Relaxed structures: I4/mmm Ba2ZnN2(101) on P21/m V2O5(001)

3 cells of Ba2ZnN2(101) on 4 of V2O5(001), with [1-3-1] along [1-20]; the film is strained by +4.7% and +0.5% in the plane and −2.7% along its normal. The learned potential PET-MAD placed the film on the substrate, for up to three pairs of terminations. DFT then relaxed up to 6 Å on each side of the interface, with the rest of the substrate held and the rest of the film rigid, and the same atoms of each slab alone.

The interface (36 Ba, 36 N, 120 O, 48 V and 18 Zn atoms), relaxed in r2SCAN+rVV10:
258
Lattice="7.0981 6.2482 0 -7.0981 6.2482 0 0 0 57.6" pbc="T T F"
O -0.884 1.88 6.931
O -4.433 8.128 6.931
O -0.884 8.128 6.931
O 2.665 8.128 6.931
O -4.438 5.883 8.312
O -0.889 5.883 8.312
O 2.66 5.883 8.312
O 6.209 5.883 8.312
V -0.886 1.484 8.435
V -4.435 7.732 8.435
V -0.886 7.732 8.435
V 2.663 7.732 8.435
O 0.885 1.509 9.047
O -2.664 7.757 9.047
O 0.885 7.757 9.047
O 4.434 7.757 9.047
O -0.889 3.382 9.177
O 2.659 3.382 9.177
O -0.889 9.631 9.177
O 2.659 9.631 9.177
V -4.439 4.907 9.733
V -0.89 4.907 9.733
V 2.659 4.907 9.733
V -0.89 11.155 9.733
O -2.664 5.21 10.194
O 0.885 5.21 10.194
O 4.434 5.21 10.194
O 0.885 11.458 10.194
O -0.89 0.82 10.675
O -4.44 7.068 10.675
O -0.89 7.068 10.675
O 2.659 7.068 10.675
V 0.884 1.134 11.121
V -2.665 7.382 11.121
V 0.884 7.382 11.121
V 4.433 7.382 11.121
O -2.664 2.663 11.65
O 0.885 2.663 11.65
O -2.664 8.911 11.65
O 0.885 8.911 11.65
O -4.439 4.529 11.822
O -0.89 4.529 11.822
O 2.659 4.529 11.822
O -0.89 10.777 11.822
V -2.665 4.567 12.426
V 0.884 4.567 12.426
V 4.433 4.567 12.426
V 0.884 10.815 12.426
O -6.211 6.4 12.552
O -2.662 6.4 12.552
O 0.887 6.4 12.552
O 4.436 6.4 12.552
O -0.887 1.953 13.923
O -2.662 4.147 13.933
O 0.887 4.147 13.933
O 4.436 4.147 13.933
O -4.436 8.201 13.923
O -0.887 8.201 13.923
O 2.662 8.201 13.923
O 0.887 10.395 13.933
O -4.436 5.948 15.304
O -0.887 5.948 15.304
O 2.662 5.948 15.304
O 6.211 5.948 15.304
V -0.887 1.554 15.448
V -4.436 7.802 15.448
V -0.887 7.802 15.448
V 2.662 7.802 15.448
O 0.887 1.559 16.048
O -2.662 7.808 16.048
O 0.887 7.808 16.048
O 4.436 7.808 16.048
O -0.887 3.425 16.202
O 2.662 3.425 16.202
O -0.887 9.673 16.202
O 2.662 9.673 16.202
V -4.436 4.974 16.733
V -0.887 4.974 16.733
V 2.662 4.974 16.733
V -0.887 11.222 16.733
O -2.662 5.287 17.204
O 0.887 5.287 17.204
O 4.436 5.287 17.204
O 0.887 11.535 17.204
O -0.887 0.85 17.648
O -4.436 7.098 17.648
O -0.887 7.098 17.648
O 2.662 7.098 17.648
V 0.887 1.163 18.119
V -2.662 7.411 18.119
V 0.887 7.411 18.119
V 4.436 7.411 18.119
O -2.662 2.712 18.65
O 0.887 2.712 18.65
O -2.662 8.96 18.65
O 0.887 8.96 18.65
O -4.436 4.577 18.804
O -0.887 4.577 18.804
O 2.662 4.577 18.804
O -0.887 10.826 18.804
V -2.662 4.583 19.404
V 0.887 4.583 19.404
V 4.436 4.583 19.404
V 0.887 10.831 19.404
O -6.211 6.437 19.548
O -2.662 6.437 19.548
O 0.887 6.437 19.548
O 4.436 6.437 19.548
O -0.887 1.99 20.919
O -2.662 4.184 20.929
O 0.887 4.184 20.929
O 4.436 4.184 20.929
O -4.436 8.238 20.919
O -0.887 8.238 20.919
O 2.662 8.238 20.919
O 0.887 10.432 20.929
O -0.875 5.98 22.221
O -4.383 5.996 22.348
O 6.2 6.019 22.322
V -0.891 1.677 22.444
O 2.605 5.989 22.378
V -4.422 7.884 22.436
V -0.885 7.94 22.445
V 2.651 7.881 22.437
O 0.901 1.592 23.047
O -2.645 7.836 23.045
O 0.878 7.841 23.064
O 4.416 7.838 23.056
O -0.883 3.489 23.181
O 2.663 3.469 23.218
O -0.893 9.737 23.167
O 2.662 9.716 23.187
V -0.882 5.086 23.608
V -4.42 5.008 23.728
V -0.893 11.292 23.695
V 2.643 5.009 23.763
O 4.429 5.326 24.225
O 0.889 11.565 24.196
O -2.59 5.251 24.302
O 0.817 5.256 24.328
O -0.885 0.923 24.666
O -4.423 7.143 24.694
O -0.888 7.058 24.654
O 2.649 7.134 24.735
V 0.892 1.245 25.066
V -2.658 7.422 25.119
V 0.884 7.409 25.128
V 4.44 7.472 25.088
O -2.647 2.748 25.694
O 0.876 2.758 25.703
O -4.471 4.64 25.735
O 0.818 8.938 25.734
O -2.604 8.958 25.684
O 2.694 4.649 25.807
O -0.882 10.893 25.764
V 4.441 4.636 26.341
V 0.896 10.894 26.298
V -2.724 4.595 26.437
O -0.899 4.525 26.515
V 0.938 4.581 26.49
O -6.245 6.478 26.535
O -2.653 6.479 26.597
O 0.855 6.474 26.621
O 4.504 6.471 26.581
O 4.58 4.168 27.899
O 0.78 10.498 27.883
O -3.149 4.215 27.957
O 1.277 4.211 28.031
Ba -0.526 8.271 28.496
Ba 6.362 6.286 28.813
Ba -1.007 4.138 29.224
N 1.762 8.124 30.139
N -5.275 6.432 30.264
Zn -3.477 6.37 30.251
Zn 3.556 8.197 30.254
Zn 3.966 4.163 30.411
N -1.299 10.472 30.641
N -1.765 2.043 30.711
N -1.69 6.265 30.662
Ba 1.076 10.394 31.438
N 2.602 4.131 31.622
Ba 0.939 6.253 31.645
Ba 0.943 2.056 31.695
Ba -2.132 8.386 32.616
Ba 4.93 6.181 32.672
Ba -2.205 4.167 32.797
N -6.651 6.257 33.718
N 0.455 8.251 33.692
N 0.367 4.137 33.802
Zn 2.231 4.152 34.075
Zn -4.867 6.235 34.075
Zn 2.231 8.318 34.075
N 3.995 4.222 34.583
N -3.103 6.305 34.583
N 3.995 8.388 34.583
Ba -0.471 2.085 35.418
Ba -0.471 6.251 35.418
Ba -0.471 10.416 35.418
Ba -3.487 4.138 36.571
Ba 3.611 6.221 36.571
Ba -3.487 8.304 36.571
N -0.856 4.069 37.399
N 6.242 6.152 37.399
N -0.856 8.235 37.399
Zn 0.905 4.152 37.914
Zn -6.193 6.235 37.914
Zn 0.905 8.318 37.914
N 2.669 4.222 38.422
N -4.429 6.305 38.422
N 2.669 8.388 38.422
Ba -1.797 2.085 39.257
Ba -1.797 6.251 39.257
Ba -1.797 10.416 39.257
Ba 2.284 2.056 40.41
Ba 2.284 6.221 40.41
Ba 2.284 10.386 40.41
N -2.182 4.069 41.239
N 4.916 6.152 41.239
N -2.182 8.235 41.239
Zn -0.422 4.152 41.753
Zn 6.676 6.235 41.753
Zn -0.422 8.318 41.753
N 1.343 4.222 42.261
N -5.756 6.305 42.261
N 1.343 8.388 42.261
Ba 3.974 4.168 43.096
Ba -3.124 6.251 43.096
Ba 3.974 8.334 43.096
Ba 0.958 2.055 44.249
Ba 0.958 6.221 44.249
Ba 0.958 10.386 44.249
N -3.509 4.069 45.078
N 3.59 6.152 45.078
N -3.509 8.235 45.078
Zn -1.748 4.152 45.593
Zn 5.35 6.235 45.593
Zn -1.748 8.318 45.593
N 0.045 4.185 46.01
N -7.053 6.268 46.01
N 0.045 8.351 46.01
Ba 2.509 4.169 46.962
Ba -4.589 6.252 46.962
Ba 2.509 8.335 46.962
Ba -0.714 2.069 48.026
Ba -0.714 6.234 48.026
Ba -0.714 10.4 48.026
N 1.9 2.053 49.249
N 1.9 6.219 49.249
N 1.9 10.384 49.249
Zn -3.341 4.148 49.523
N -1.526 4.159 49.514
Zn 3.757 6.231 49.523
N 5.572 6.242 49.514
Zn -3.341 8.313 49.523
N -1.526 8.325 49.514
Ba 0.845 4.141 50.624
Ba -6.253 6.224 50.624
Ba 0.845 8.307 50.624

The strained slab of I4/mmm Ba2ZnN2(101) alone (36 Ba, 36 N and 18 Zn atoms), relaxed in r2SCAN+rVV10:
90
Lattice="7.0981 6.2482 0 -7.0981 6.2482 0 0 0 35.84" pbc="T T F"
Ba -0.446 4.173 7.144
Ba 6.651 6.256 7.144
Ba -0.447 8.339 7.145
N 1.947 4.16 8.195
Zn 3.764 4.169 8.212
N -5.15 6.242 8.196
Zn -3.333 6.252 8.212
N 1.948 8.325 8.196
Zn 3.765 8.334 8.212
N -1.469 2.095 8.507
N -1.469 6.262 8.507
N -1.47 10.427 8.508
Ba 1.15 2.082 9.713
Ba 1.151 6.247 9.713
Ba 1.151 10.413 9.713
Ba -2.086 4.163 10.787
Ba 5.013 6.245 10.786
Ba -2.086 8.329 10.787
N 0.402 4.135 11.726
N -6.696 6.218 11.726
N 0.402 8.301 11.726
Zn 2.189 4.165 12.163
Zn -4.909 6.248 12.163
Zn 2.189 8.331 12.163
N 3.953 4.235 12.671
N -3.145 6.318 12.671
N 3.953 8.4 12.671
Ba -0.513 2.098 13.505
Ba -0.513 6.264 13.505
Ba -0.513 10.429 13.505
Ba -3.529 4.151 14.659
Ba 3.569 6.234 14.659
Ba -3.529 8.316 14.659
N -0.898 4.082 15.487
N 6.2 6.165 15.487
N -0.898 8.248 15.487
Zn 0.863 4.165 16.002
Zn -6.235 6.248 16.002
Zn 0.863 8.331 16.002
N 2.627 4.235 16.51
N -4.471 6.318 16.51
N 2.627 8.4 16.51
Ba -1.839 2.098 17.345
Ba -1.839 6.264 17.345
Ba -1.839 10.429 17.345
Ba 2.242 2.068 18.498
Ba 2.242 6.234 18.498
Ba 2.242 10.399 18.498
N -2.224 4.082 19.326
N 4.874 6.165 19.326
N -2.224 8.248 19.326
Zn -0.463 4.165 19.841
Zn 6.635 6.248 19.841
Zn -0.464 8.331 19.841
N 1.301 4.235 20.349
N -5.797 6.318 20.349
N 1.301 8.4 20.349
Ba 3.932 4.181 21.184
Ba -3.166 6.264 21.184
Ba 3.932 8.346 21.184
Ba 0.916 2.068 22.337
Ba 0.916 6.234 22.337
Ba 0.916 10.399 22.337
N -3.551 4.082 23.166
N 3.548 6.165 23.166
N -3.551 8.248 23.166
Zn -1.79 4.165 23.68
Zn 5.308 6.248 23.68
Zn -1.79 8.331 23.68
N 0.004 0.033 24.098
N 0.004 4.198 24.098
N 0.003 8.363 24.098
Ba 2.467 4.182 25.049
Ba -4.631 6.265 25.049
Ba 2.467 8.348 25.049
Ba -0.756 2.082 26.114
Ba -0.756 6.247 26.114
Ba -0.756 10.413 26.114
N 1.858 2.066 27.337
N 1.858 6.232 27.337
N 1.858 10.397 27.337
Zn -3.383 4.161 27.611
N -1.568 4.172 27.602
Zn 3.715 6.244 27.611
N 5.53 6.255 27.602
Zn -3.383 8.326 27.611
N -1.568 8.337 27.602
Ba 0.803 4.154 28.712
Ba -6.295 6.237 28.712
Ba 0.803 8.319 28.712
